Relaxed point defects in Nd2O3 (Ia-3)

Each is one defect in a periodic cell, named by the atoms that it adds and removes. Nearby atoms may have rearranged, and its site needn't be the most stable one. Unless it was free, the lattice is the bulk crystal's, which may come from another functional.

One Nd vacancy (Nd31O48, charge -2, atomic moments summing to 0.9 μB), relaxed in r2SCAN:
79
Lattice="0 0 -11.14 0 11.14 0 11.14 0 0" pbc="T T T"
Nd 8.359 8.015 -11.136
Nd 2.759 8.702 -11.113
O 4.002 1.446 -10.021
O 7.121 4.133 -10.039
O 1.564 6.964 -10.041
O 9.352 9.545 -9.792
O 1.12 4.004 -9.697
O 6.681 7.116 -9.706
O 4.516 9.59 -9.697
O 6.963 1.105 -9.577
O 4.155 4.468 -9.56
O 9.695 6.625 -9.591
O 9.793 1.788 -9.544
O 1.599 9.791 -9.356
Nd 5.576 2.778 -8.704
Nd 11.109 8.384 -8.702
Nd 8.701 0.034 -8.384
Nd 8.013 5.545 -8.369
Nd 2.44 5.577 -8.366
Nd 3.128 11.136 -8.363
Nd 11.135 2.781 -8.013
Nd 5.598 8.372 -8.015
O 1.447 1.124 -7.139
O 9.704 4.457 -7.118
O 4.147 6.691 -7.147
O 7.011 10.043 -7.122
O 4.467 1.584 -6.988
O 6.69 3.998 -6.996
O 1.101 7.122 -7.012
O 10.042 9.579 -6.964
O 1.584 4.157 -6.675
O 7.143 6.996 -6.692
O 4.025 9.705 -6.685
O 9.589 1.447 -6.624
Nd -0.001 0.003 -5.572
Nd 5.571 0.002 -5.57
Nd 2.776 2.442 -5.567
Nd 0 5.572 -5.572
Nd 5.57 5.571 -5.573
Nd 2.773 8.012 -5.597
Nd 8.366 8.704 -5.579
Nd 8.37 3.132 -5.544
O 7.117 1.44 -4.46
O 3.997 4.149 -4.451
O 9.556 6.987 -4.468
O 1.55 9.697 -4.52
O 1.1 1.565 -4.18
O 6.676 9.558 -4.157
O 10.042 4.022 -4.131
O 4.454 7.145 -4.15
O 4.13 1.104 -4.021
O 6.995 4.455 -3.999
O 1.437 6.687 -4.026
O 9.695 10.019 -4.004
Nd 5.547 2.775 -3.129
Nd 0.007 8.362 -3.131
Nd 8.014 0.01 -2.784
Nd 3.13 5.601 -2.774
Nd 8.701 5.564 -2.776
Nd 2.442 11.109 -2.76
Nd 0.031 2.758 -2.442
Nd 5.565 8.367 -2.442
O 9.542 1.352 -1.787
O 1.447 4.518 -1.554
O 6.988 6.679 -1.586
O 1.348 9.357 -1.599
O 4.18 10.041 -1.565
O 1.79 1.599 -1.353
O 6.626 1.553 -1.447
O 4.458 4.025 -1.439
O 10.021 7.14 -1.447
O 9.579 4.179 -1.102
O 4.023 7.012 -1.104
O 7.14 9.699 -1.125
Nd 5.572 0.002 -0.001
Nd 8.383 2.442 -0.031
Nd 2.781 3.13 -0.006
Nd 0.002 5.572 -0.002
Nd 5.572 5.571 -0.005

One interstitial O atom (Nd32O49, charge -2), loosely relaxed in r2SCAN:
81
Lattice="0 0 -11.14 0 11.14 0 11.14 0 0" pbc="T T T"
Nd 8.354 8.038 -11.138
Nd 0.165 0.162 -10.98
Nd 2.649 3.012 -11.001
O 4.202 1.473 -10.111
O 7.129 4.152 -10.029
O 1.561 7.006 -10.049
O 9.59 9.724 -9.999
O 9.85 1.597 -9.694
O 1.034 4.202 -9.672
O 6.666 7.157 -9.715
O 4.448 9.597 -9.729
O 7.008 1.099 -9.582
O 1.501 1.5 -9.645
O 4.113 4.448 -9.552
O 9.678 6.698 -9.598
O 1.456 9.848 -9.549
Nd 5.588 2.782 -8.721
Nd 11.118 8.339 -8.694
Nd 3.013 0.142 -8.498
Nd 8.686 0 -8.364
Nd 2.427 5.59 -8.363
Nd 8.015 5.574 -8.359
Nd 0.143 2.647 -8.132
Nd 5.529 8.393 -8.02
O 9.701 4.487 -7.147
O 4.139 6.699 -7.132
O 6.991 10.021 -7.14
O 4.45 1.593 -7.03
O 6.697 4.013 -7.007
O 1.115 7.131 -6.995
O 10.007 9.557 -6.989
O 1.474 1.032 -6.944
O 9.597 1.419 -6.7
O 1.595 4.117 -6.698
O 7.121 7.01 -6.689
O 4 9.699 -6.657
Nd 5.544 0.001 -5.607
Nd 2.781 2.425 -5.559
Nd 8.391 3.128 -5.617
Nd 0.003 5.54 -5.602
Nd 5.562 5.561 -5.582
Nd 2.785 8.015 -5.569
Nd 8.346 8.69 -5.571
Nd 11.122 11.132 -5.546
O 7.157 1.431 -4.479
O 9.578 6.995 -4.472
O 4.012 4.137 -4.447
O 1.545 9.68 -4.448
O 10.022 4.006 -4.157
O 1.096 1.56 -4.138
O 4.458 7.123 -4.137
O 6.676 9.578 -4.15
O 4.15 1.115 -4.016
O 7.01 4.458 -4.022
O 1.432 6.668 -3.988
O 9.693 9.982 -3.983
Nd 5.575 2.787 -3.13
Nd 0.009 8.354 -3.109
Nd 8.04 0.01 -2.792
Nd 3.126 5.53 -2.756
Nd 8.689 5.576 -2.802
Nd 2.453 11.115 -2.806
Nd 11.139 2.782 -2.463
Nd 5.576 8.344 -2.456
O 9.724 1.146 -1.555
O 6.996 6.677 -1.567
O 4.158 10.002 -1.587
O 6.696 1.546 -1.468
O 1.419 4.446 -1.547
O 9.985 7.164 -1.453
O 4.487 3.999 -1.445
O 1.145 9.589 -1.422
O 1.597 1.453 -1.296
O 7.165 9.695 -1.162
O 9.557 4.156 -1.144
O 4.006 6.989 -1.128
Nd 8.337 2.451 -0.028
Nd 5.538 5.543 -0.004
Nd 11.13 5.601 -0.023
Nd 2.782 8.683 -0.009
Nd 5.601 11.123 -0.013

One interstitial O atom (Nd32O49, charge -1, atomic moments summing to 0.9 μB), loosely relaxed in r2SCAN:
81
Lattice="0 0 -11.14 0 11.14 0 11.14 0 0" pbc="T T T"
Nd 0.105 0.098 -11.003
Nd 2.724 3.084 -11.046
O 4.173 1.463 -10.104
O 7.131 4.152 -10.034
O 1.561 7.004 -10.045
O 9.583 9.719 -9.995
O 9.867 1.59 -9.691
O 1.057 4.159 -9.698
O 6.669 7.155 -9.718
O 4.463 9.586 -9.736
O 7.005 1.099 -9.587
O 1.492 1.466 -9.58
O 4.124 4.449 -9.552
O 9.684 6.694 -9.597
O 1.461 9.872 -9.542
Nd 5.599 2.785 -8.719
Nd 11.124 8.336 -8.69
Nd 3.112 0.071 -8.474
Nd 8.677 0 -8.355
Nd 2.428 5.593 -8.362
Nd 8.012 5.576 -8.363
Nd 0.061 2.732 -8.103
Nd 5.538 8.371 -8.02
O 9.7 4.49 -7.142
O 4.132 6.694 -7.132
O 6.985 10.016 -7.139
O 1.443 1.054 -7.045
O 4.447 1.584 -7.033
O 6.695 4.012 -7.006
O 1.114 7.128 -6.992
O 10.011 9.562 -6.989
O 9.593 1.429 -6.696
O 1.585 4.119 -6.704
O 7.125 7.007 -6.69
O 3.995 9.71 -6.68
Nd 5.553 0 -5.593
Nd 2.79 2.434 -5.57
Nd 8.38 3.131 -5.602
Nd 0.004 5.548 -5.587
Nd 5.566 5.568 -5.58
Nd 2.781 8.02 -5.572
Nd 8.344 8.688 -5.571
Nd 11.113 11.124 -5.552
O 7.147 1.434 -4.475
O 4.004 4.13 -4.458
O 9.579 6.998 -4.468
O 1.554 9.696 -4.445
O 1.108 1.561 -4.149
O 10.024 4.003 -4.148
O 4.453 7.128 -4.142
O 6.678 9.577 -4.149
O 4.142 1.116 -4.017
O 7.002 4.457 -4.015
O 1.435 6.679 -3.987
O 9.701 9.999 -3.998
Nd 5.572 2.781 -3.131
Nd 0.006 8.358 -3.113
Nd 8.038 0.009 -2.794
Nd 3.126 5.539 -2.77
Nd 8.688 5.577 -2.801
Nd 2.446 11.127 -2.793
Nd 11.137 2.784 -2.457
Nd 5.574 8.344 -2.458
O 9.729 1.134 -1.552
O 1.428 4.445 -1.554
O 6.996 6.677 -1.567
O 4.148 10.004 -1.591
O 6.698 1.552 -1.469
O 9.995 7.159 -1.452
O 4.463 3.985 -1.427
O 1.137 9.591 -1.419
O 1.591 1.455 -1.206
O 7.165 9.696 -1.162
O 9.568 4.15 -1.145
O 4.002 6.988 -1.132
Nd 8.337 2.451 -0.026
Nd 5.55 5.559 -0.002
Nd 11.132 5.601 -0.027
Nd 8.355 8.032 -0.004
Nd 2.784 8.678 -0.01
Nd 5.606 11.123 -0.028

One interstitial Nd atom (Nd33O48, charge +3), loosely relaxed in r2SCAN:
81
Lattice="0 0 -11.14 0 11.14 0 11.14 0 0" pbc="T T T"
Nd 8.319 7.957 -11.127
Nd 5.58 11.132 -11.131
O 3.815 1.441 -10.004
O 7.136 4.135 -10.023
O 1.579 7.01 -9.998
O 9.498 9.635 -9.991
Nd 1.336 1.335 -9.81
O 10.167 1.452 -9.789
O 1.138 3.813 -9.704
O 6.693 7.125 -9.69
O 4.459 9.564 -9.66
O 1.356 10.165 -9.69
O 7.008 1.151 -9.568
O 4.132 4.473 -9.648
O 9.731 6.649 -9.558
Nd 5.569 2.806 -8.693
Nd 11.128 8.333 -8.684
Nd 2.45 5.57 -8.342
Nd 7.986 5.584 -8.346
Nd 8.696 11.135 -8.335
Nd 3.328 10.964 -8.153
Nd 5.628 8.306 -7.984
Nd 10.965 2.996 -7.816
O 1.444 1.143 -7.334
O 4.132 6.653 -7.149
O 7.029 10.029 -7.131
O 4.474 1.498 -7.011
O 6.655 3.997 -7.011
O 9.623 4.564 -7.028
O 1.122 7.136 -7.011
O 10.042 9.595 -6.999
O 9.565 1.486 -6.693
O 1.498 4.136 -6.67
O 7.147 7.009 -6.673
O 4.115 9.621 -6.583
Nd 11.13 0.014 -5.567
Nd 2.802 2.452 -5.577
Nd 5.58 5.581 -5.565
Nd 2.797 7.983 -5.559
Nd 8.37 8.698 -5.562
Nd 8.309 3.162 -5.518
Nd 11.137 5.619 -5.515
Nd 5.628 11.137 -5.527
O 3.997 4.133 -4.491
O 1.588 9.734 -4.501
O 7.126 1.456 -4.449
O 9.574 7.016 -4.428
O 1.145 1.575 -4.139
O 10.03 4.013 -4.116
O 4.473 7.147 -4.136
O 6.716 9.576 -4.128
O 4.132 1.124 -4.01
O 7.009 4.471 -3.999
O 1.455 6.7 -4.017
O 9.736 10.066 -3.977
Nd 5.585 2.797 -3.158
Nd 0.018 8.324 -3.191
Nd 7.956 0.02 -2.823
Nd 3.16 5.63 -2.84
Nd 8.696 5.58 -2.776
Nd 2.461 11.126 -2.812
Nd 11.137 2.811 -2.449
Nd 5.581 8.371 -2.447
O 9.636 1.155 -1.649
O 1.487 4.458 -1.578
O 7.016 6.718 -1.571
O 4.56 4.116 -1.524
O 1.153 9.5 -1.511
O 4.148 10.046 -1.549
O 6.648 1.588 -1.412
O 10.063 7.17 -1.408
O 9.599 4.148 -1.102
O 4.012 7.029 -1.12
O 7.17 9.739 -1.08
O 1.455 1.355 -0.98
Nd 10.723 10.725 -0.423
Nd 2.994 3.326 -0.18
Nd 8.334 2.461 -0.017
Nd 0.015 5.583 -0.013
Nd 5.616 5.629 -0.01
Nd 2.813 8.701 -0.013

One interstitial Nd atom (Nd33O48, charge +2, atomic moments summing to 0.6 μB), loosely relaxed in r2SCAN:
81
Lattice="0 0 -11.14 0 11.14 0 11.14 0 0" pbc="T T T"
Nd 5.556 0.004 -11.129
Nd 2.812 8.689 -11.138
O 3.793 1.438 -10.002
O 7.134 4.141 -10.022
O 1.585 6.983 -9.995
Nd 1.264 1.264 -9.882
O 9.492 9.644 -9.945
O 10.1 1.527 -9.74
O 1.141 3.792 -9.706
O 6.717 7.151 -9.708
O 4.465 9.568 -9.657
O 6.982 1.153 -9.56
O 4.144 4.484 -9.639
O 9.733 6.649 -9.571
O 1.408 10.1 -9.618
Nd 5.563 2.809 -8.691
Nd 11.132 8.334 -8.686
Nd 7.993 5.595 -8.359
Nd 8.687 0.011 -8.336
Nd 2.455 5.564 -8.337
Nd 3.324 10.977 -8.156
Nd 5.628 8.311 -7.995
Nd 10.977 2.99 -7.822
O 1.441 1.145 -7.354
O 4.133 6.656 -7.149
O 7.023 10.031 -7.129
O 4.485 1.507 -6.999
O 6.658 3.996 -7.012
O 9.628 4.57 -7.029
O 1.122 7.135 -7.005
O 10.042 9.597 -7.017
O 9.567 1.489 -6.686
O 1.507 4.147 -6.659
O 7.142 7.005 -6.681
O 4.115 9.627 -6.575
Nd 0 0.015 -5.594
Nd 2.807 2.455 -5.582
Nd 5.579 5.577 -5.567
Nd 8.375 8.705 -5.575
Nd 8.312 3.151 -5.517
Nd 11.137 5.634 -5.501
Nd 2.785 7.991 -5.548
Nd 5.643 11.137 -5.512
O 3.996 4.133 -4.487
O 1.574 9.735 -4.499
O 7.153 1.437 -4.424
O 9.561 7.022 -4.423
O 1.146 1.583 -4.165
O 10.031 4.016 -4.124
O 4.466 7.142 -4.141
O 6.721 9.561 -4.122
O 9.722 10.082 -4.072
O 4.14 1.125 -4.01
O 7.006 4.465 -4.003
O 1.437 6.723 -3.992
Nd 5.597 2.786 -3.152
Nd 11.104 8.377 -3.146
Nd 3.15 5.632 -2.836
Nd 8.705 5.568 -2.77
Nd 2.46 11.131 -2.812
Nd 8 11.104 -2.77
Nd 0.011 2.813 -2.46
Nd 5.567 8.376 -2.439
O 9.645 1.203 -1.656
O 1.491 4.465 -1.575
O 7.023 6.723 -1.584
O 4.568 4.115 -1.519
O 1.2 9.496 -1.501
O 4.13 10.047 -1.547
O 6.649 1.575 -1.412
O 10.08 7.075 -1.422
O 9.599 4.129 -1.101
O 4.015 7.022 -1.117
O 7.073 9.724 -1.064
O 1.527 1.407 -1.047
Nd 10.7 10.702 -0.445
Nd 2.991 3.322 -0.167
Nd 8.334 2.459 -0.013
Nd 0.015 5.556 -0.003
Nd 5.631 5.643 -0.01
Nd 8.373 7.999 -0.042

O in place of one Nd atom (Nd31O49, charge +1, atomic moments summing to 1.7 μB), loosely relaxed in r2SCAN:
80
Lattice="0 0 -11.14 0 11.14 0 11.14 0 0" pbc="T T T"
Nd 5.569 5.589 -11.122
Nd 8.343 8.029 -11.132
Nd 5.578 11.114 -11.09
O 4.12 1.532 -10.214
O 7.12 4.142 -10.04
O 1.548 7.11 -9.975
O 9.687 9.703 -10.02
O 4.576 9.401 -9.825
O 10.014 1.6 -9.745
O 1.092 4.052 -9.744
O 6.703 7.134 -9.692
O 7.048 1.11 -9.572
O 4.113 4.473 -9.587
O 9.711 6.672 -9.551
O 1.473 10.379 -9.236
Nd 5.535 2.742 -8.726
Nd 11.072 8.259 -8.641
Nd 8.745 0.001 -8.363
Nd 2.443 5.568 -8.358
Nd 7.967 5.576 -8.357
O 2.215 11.008 -8.253
Nd 11.071 2.884 -8.09
Nd 5.537 8.406 -7.975
O 1.461 0.757 -7.522
O 9.711 4.468 -7.17
O 4.109 6.671 -7.135
O 7.054 10.044 -7.144
O 6.71 4.009 -7.021
O 1.092 7.093 -6.981
O 10.031 9.554 -6.98
O 4.578 1.735 -6.887
O 9.688 1.444 -6.709
O 1.546 4.025 -6.742
O 7.118 7.003 -6.673
O 4.15 9.59 -6.457
Nd 5.58 0.028 -5.622
Nd 2.881 2.47 -5.552
Nd 8.35 3.116 -5.58
Nd 5.565 5.556 -5.598
Nd 8.331 8.675 -5.569
Nd 0.003 5.549 -5.546
Nd 2.787 7.986 -5.546
Nd 11.079 11.059 -5.477
O 3.987 4.121 -4.463
O 7.174 1.444 -4.445
O 9.597 6.999 -4.443
O 1.549 9.688 -4.408
O 1.124 1.563 -4.24
O 10.007 4.005 -4.154
O 4.465 7.105 -4.128
O 6.719 9.586 -4.135
O 4.153 1.132 -3.979
O 7.003 4.456 -4.023
O 1.424 6.662 -3.982
O 9.724 10.01 -3.989
Nd 5.597 2.78 -3.11
Nd 0.014 8.328 -3.087
Nd 2.478 -0.001 -2.792
Nd 7.993 0.003 -2.787
Nd 3.148 5.572 -2.789
Nd 8.679 5.573 -2.787
Nd 0.008 2.815 -2.49
Nd 5.588 8.368 -2.472
O 9.726 1.128 -1.589
O 1.426 4.476 -1.591
O 7.001 6.702 -1.558
O 4.148 10.014 -1.59
O 6.703 1.553 -1.439
O 4.463 4.031 -1.446
O 10.001 7.145 -1.424
O 1.12 9.584 -1.336
O 1.554 1.455 -1.175
O 9.598 4.146 -1.138
O 3.986 7.021 -1.116
O 7.168 9.701 -1.128
Nd 11.084 0.094 -0.093
Nd 8.322 2.473 -0.018
Nd 2.784 3.15 -0.024
Nd 0.001 5.599 -0.037
Nd 2.876 8.673 -0.027

O in place of one Nd atom (Nd31O49, charge -1), loosely relaxed in r2SCAN:
80
Lattice="0 0 -11.14 0 11.14 0 11.14 0 0" pbc="T T T"
Nd 5.559 5.593 -11.117
Nd 8.33 8.021 -11.138
Nd 5.547 11.1 -11.086
O 4.216 1.609 -10.34
O 7.113 4.134 -10.052
O 9.617 9.698 -10.05
O 1.551 7.094 -9.995
O 4.6 9.339 -9.879
O 9.989 1.605 -9.742
O 1.079 4.039 -9.736
O 6.728 7.101 -9.696
O 7.039 1.088 -9.576
O 4.097 4.491 -9.583
O 9.727 6.683 -9.569
O 1.197 10.417 -9.165
Nd 5.508 2.714 -8.747
Nd 11.102 8.314 -8.645
Nd 2.417 5.568 -8.364
Nd 7.987 5.567 -8.368
Nd 8.717 11.13 -8.371
Nd 11.094 2.822 -8.088
Nd 5.509 8.413 -7.992
O 1.89 10.794 -7.915
O 1.396 0.95 -7.405
O 9.729 4.452 -7.168
O 4.099 6.641 -7.15
O 7.042 10.039 -7.162
O 6.74 4.026 -7.046
O 1.079 7.097 -6.993
O 9.987 9.527 -6.997
O 4.639 1.796 -6.842
O 9.626 1.418 -6.708
O 1.547 4.048 -6.731
O 7.115 7 -6.686
O 4.244 9.5 -6.369
Nd 5.559 0.026 -5.644
Nd 2.867 2.432 -5.607
Nd 8.34 3.103 -5.604
Nd 0.006 5.541 -5.556
Nd 5.56 5.529 -5.624
Nd 2.807 8 -5.562
Nd 8.319 8.676 -5.571
Nd 0.016 11.037 -5.589
O 3.972 4.102 -4.476
O 9.584 6.991 -4.45
O 7.172 1.445 -4.435
O 1.553 9.676 -4.407
O 1.102 1.533 -4.227
O 9.996 3.995 -4.158
O 4.467 7.074 -4.135
O 6.734 9.584 -4.13
O 4.126 1.119 -3.984
O 6.991 4.439 -4.027
O 1.413 6.663 -3.977
O 9.744 10.014 -4.023
Nd 5.581 2.756 -3.114
Nd 0.002 8.337 -3.101
Nd 3.143 5.557 -2.805
Nd 8.67 5.561 -2.799
Nd 2.454 11.136 -2.793
Nd 8.02 11.136 -2.801
Nd 0.004 2.792 -2.495
Nd 5.586 8.366 -2.489
O 9.737 1.115 -1.565
O 1.414 4.465 -1.609
O 6.989 6.683 -1.574
O 4.131 9.998 -1.615
O 6.721 1.541 -1.461
O 4.463 4.045 -1.462
O 9.993 7.131 -1.438
O 1.106 9.583 -1.35
O 1.543 1.452 -1.172
O 7.168 9.686 -1.166
O 9.585 4.14 -1.141
O 3.968 7.019 -1.132
Nd 11.119 0.073 -0.037
Nd 8.307 2.456 -0.023
Nd 2.809 3.127 -0.022
Nd 0.002 5.59 -0.033
Nd 2.881 8.673 -0.013

O in place of one Nd atom (Nd31O49, charge -3), loosely relaxed in r2SCAN:
80
Lattice="0 0 -11.14 0 11.14 0 11.14 0 0" pbc="T T T"
Nd 8.364 8.016 -11.128
Nd 2.739 8.692 -11.117
O 7.043 4.112 -10.126
O 1.564 6.936 -10.054
O 4.013 1.411 -10.036
O 10.054 1.565 -9.756
O 9.302 9.541 -9.761
O 1.138 3.98 -9.695
O 6.7 7.076 -9.717
O 4.541 9.55 -9.717
O 6.965 1.036 -9.627
O 4.145 4.441 -9.561
O 9.699 6.596 -9.607
O 1.602 9.762 -9.342
O 9.191 2.628 -9.087
Nd 5.593 2.742 -8.75
Nd 11.09 8.385 -8.72
Nd 8.681 0.04 -8.362
Nd 8.052 5.446 -8.427
Nd 2.447 5.57 -8.381
Nd 3.135 11.089 -8.383
Nd 0.068 2.809 -7.961
Nd 5.634 8.34 -8.042
O 4.169 6.67 -7.174
O 1.486 1.092 -7.133
O 9.73 4.498 -7.05
O 7.029 10.021 -7.13
O 4.495 1.555 -7.007
O 6.713 3.949 -7.024
O 1.112 7.111 -7.019
O 10.042 9.56 -6.967
O 1.601 4.139 -6.672
O 7.184 6.945 -6.739
O 4.049 9.669 -6.703
O 9.643 1.417 -6.589
Nd 2.807 2.4 -5.577
Nd 8.412 3.11 -5.557
Nd 5.6 5.541 -5.61
Nd 0.016 5.571 -5.552
Nd 2.788 7.994 -5.612
Nd 8.384 8.664 -5.593
Nd 0.027 11.104 -5.581
Nd 5.576 11.112 -5.583
O 7.118 1.419 -4.49
O 4.013 4.128 -4.483
O 9.568 6.969 -4.464
O 1.578 9.663 -4.528
O 1.125 1.54 -4.194
O 4.481 7.113 -4.181
O 6.682 9.518 -4.187
O 10.064 4.007 -4.125
O 4.143 1.076 -4.036
O 7.01 4.428 -4.017
O 1.464 6.682 -4.021
O 9.711 9.976 -4.018
Nd 5.548 2.753 -3.153
Nd 0.032 8.346 -3.111
Nd 3.137 5.579 -2.79
Nd 8.71 5.551 -2.785
Nd 8.035 11.13 -2.821
Nd 2.441 11.074 -2.75
Nd 5.577 8.335 -2.461
Nd 0.055 2.713 -2.446
O 9.543 1.329 -1.844
O 1.456 4.508 -1.56
O 6.987 6.651 -1.595
O 1.339 9.345 -1.59
O 4.185 9.998 -1.59
O 6.609 1.535 -1.481
O 4.465 4.008 -1.463
O 1.818 1.577 -1.365
O 10.021 7.115 -1.442
O 7.148 9.677 -1.166
O 9.576 4.151 -1.126
O 4.004 7.001 -1.14
Nd 8.351 2.421 -0.122
Nd 2.789 3.094 -0.034
Nd 0 5.54 -0.005
Nd 5.546 5.568 -0.011
Nd 5.575 11.101 -0.031

O in place of one Nd atom (Nd31O49, charge -5), loosely relaxed in r2SCAN:
80
Lattice="0 0 -11.14 0 11.14 0 11.14 0 0" pbc="T T T"
Nd 8.519 2.341 -11.056
Nd 8.354 7.962 -11.136
Nd 2.752 8.694 -11.109
O 7.035 4.086 -10.341
O 4.059 1.41 -10.067
O 1.599 6.917 -10.051
O 7.041 0.905 -9.709
O 10.145 1.427 -9.71
O 1.11 3.985 -9.714
O 6.669 7.054 -9.738
O 9.294 9.424 -9.738
O 4.552 9.565 -9.742
O 4.172 4.414 -9.555
O 9.694 6.514 -9.645
O 1.62 9.71 -9.302
Nd 5.796 2.718 -8.75
Nd 11.097 8.322 -8.714
Nd 8.043 5.33 -8.45
Nd 8.788 0.051 -8.411
Nd 2.461 5.515 -8.362
Nd 3.137 11.126 -8.41
O 8.357 2.957 -8.314
Nd 10.928 2.786 -8.094
Nd 5.66 8.352 -8.057
O 1.473 1.135 -7.186
O 4.159 6.721 -7.183
O 7.054 10.019 -7.123
O 4.53 1.532 -7.046
O 6.407 4.088 -6.969
O 9.765 4.707 -7.007
O 1.124 7.083 -7.011
O 10.097 9.533 -6.961
O 1.595 4.122 -6.681
O 7.183 6.982 -6.725
O 4.042 9.693 -6.729
O 9.692 1.391 -6.512
Nd 8.331 3.124 -5.782
Nd 2.819 2.422 -5.644
Nd 5.594 5.634 -5.567
Nd 2.777 8.019 -5.635
Nd 8.413 8.657 -5.6
Nd 0.086 11.117 -5.609
Nd 5.594 11.112 -5.607
Nd 0.062 5.523 -5.501
O 7.124 1.443 -4.54
O 3.996 4.153 -4.469
O 1.605 9.676 -4.512
O 9.577 6.959 -4.42
O 1.181 1.546 -4.209
O 4.42 7.192 -4.157
O 6.708 9.528 -4.19
O 10.043 3.955 -4.144
O 4.17 1.087 -4.048
O 7.014 4.45 -4.042
O 1.473 6.731 -3.994
O 9.738 9.999 -4.027
Nd 5.583 2.772 -3.163
Nd 0.028 8.367 -3.105
Nd 8.057 0.038 -2.824
Nd 8.722 5.485 -2.785
Nd 3.129 5.588 -2.793
Nd 2.47 11.085 -2.767
Nd 0.053 2.693 -2.456
Nd 5.596 8.346 -2.471
O 9.584 1.297 -1.791
O 1.465 4.492 -1.595
O 6.978 6.633 -1.635
O 1.347 9.361 -1.577
O 4.196 9.991 -1.614
O 6.654 1.538 -1.506
O 4.434 3.997 -1.479
O 10.029 7.109 -1.453
O 1.847 1.573 -1.374
O 3.995 7.017 -1.155
O 7.183 9.669 -1.191
O 9.642 4.114 -1.097
Nd 5.595 11.123 -0.077
Nd 2.799 3.081 -0.01
Nd 0.036 5.549 -0.043
Nd 5.524 5.548 -0.024

O in place of one Nd atom (Nd31O49, charge +2, atomic moments summing to 0.9 μB), loosely relaxed in r2SCAN:
80
Lattice="0 0 -11.14 0 11.14 0 11.14 0 0" pbc="T T T"
Nd 5.579 5.563 -11.127
Nd 8.349 8.018 -11.136
Nd 5.628 11.071 -11.119
O 4.096 1.556 -10.221
O 7.124 4.133 -10.022
O 1.549 7.104 -9.971
O 9.681 9.696 -10.015
O 4.562 9.447 -9.836
O 10.017 1.59 -9.743
O 1.084 4.072 -9.742
O 6.699 7.128 -9.696
O 7.035 1.103 -9.562
O 4.116 4.392 -9.581
O 9.705 6.676 -9.553
O 1.435 10.395 -9.229
Nd 5.579 2.738 -8.666
Nd 11.064 8.253 -8.638
Nd 2.452 5.568 -8.36
Nd 7.975 5.572 -8.357
Nd 8.747 11.139 -8.36
O 2.166 11.004 -8.256
Nd 11.065 2.882 -8.091
Nd 5.568 8.402 -8.056
O 1.449 0.757 -7.534
O 9.709 4.463 -7.168
O 4.119 6.731 -7.144
O 7.037 10.033 -7.147
O 6.698 4.011 -7.016
O 1.09 7.069 -6.986
O 10.035 9.552 -6.975
O 4.582 1.698 -6.861
O 1.553 4.026 -6.753
O 9.679 1.444 -6.707
O 7.127 7.005 -6.689
O 4.089 9.635 -6.487
Nd 5.649 0.08 -5.585
Nd 8.355 3.128 -5.577
Nd 5.58 5.58 -5.591
Nd 8.335 8.666 -5.573
Nd 2.892 2.477 -5.543
Nd 11.135 5.531 -5.546
Nd 2.726 7.958 -5.527
Nd 11.071 11.068 -5.467
O 3.999 4.134 -4.466
O 7.195 1.451 -4.439
O 9.604 6.995 -4.449
O 1.555 9.688 -4.422
O 1.133 1.557 -4.227
O 10.006 3.996 -4.15
O 4.441 7.126 -4.141
O 6.72 9.581 -4.134
O 4.172 1.132 -3.972
O 7.003 4.465 -4.024
O 1.429 6.667 -3.992
O 9.727 10.016 -3.982
Nd 5.598 2.792 -3.099
Nd 0.008 8.333 -3.084
Nd 2.487 0 -2.789
Nd 8.005 0.002 -2.781
Nd 3.156 5.574 -2.79
Nd 8.682 5.576 -2.792
Nd 0.003 2.808 -2.494
Nd 5.59 8.354 -2.474
O 9.728 1.123 -1.593
O 1.422 4.484 -1.598
O 7.001 6.687 -1.55
O 4.165 10.01 -1.593
O 6.713 1.558 -1.437
O 4.445 4.029 -1.444
O 9.999 7.151 -1.427
O 1.133 9.587 -1.347
O 1.558 1.455 -1.154
O 9.595 4.147 -1.137
O 4.002 7.01 -1.113
O 7.172 9.699 -1.117
Nd 11.074 0.077 -0.101
Nd 2.723 3.184 -0.06
Nd 8.33 2.475 -0.007
Nd 11.13 5.611 -0.037
Nd 2.89 8.665 -0.023
